Relaxed crystal structures

BaI2O6 (C2/c), relaxed in PBE:
{"group": "C2/c", "cell": {"a": 11.949, "b": 9.348, "c": 10.216, "beta": 141.38}, "sites": [["Ba", "4e", 0, 0.4059, 0.25], ["I", "8f", 0.1861, 0.2549, 0.7562], ["O", "8f", -0.0358, 0.3563, 0.5371], ["O", "8f", 0.2542, 0.2831, 0.6478], ["O", "8f", 0.2876, 0.4029, 0.9388]]}

AcOI (P4/nmm), relaxed in PBE:
{"group": "P4/nmm", "origin": 2, "cell": {"a": 4.304, "c": 10.315}, "sites": [["Ac", "2c", 0.25, 0.25, 0.1214], ["O", "2a", 0.75, 0.25, 0], ["I", "2c", 0.25, 0.25, 0.6911]]}

NaSr2IO6 (P21/c), relaxed in PBE:
{"group": "P2_1/n", "cell": {"a": 5.81, "b": 5.958, "c": 8.24, "beta": 90.11}, "sites": [["I", "2a", 0, 0, 0], ["Na", "2d", 0, 0, 0.5], ["Sr", "4e", 0.5104, 0.9543, 0.2484], ["O", "4e", 0.0828, 0.0317, 0.2231], ["O", "4e", 0.7348, 0.1824, 0.0375], ["O", "4e", 0.1771, 0.2619, 0.9501]]}
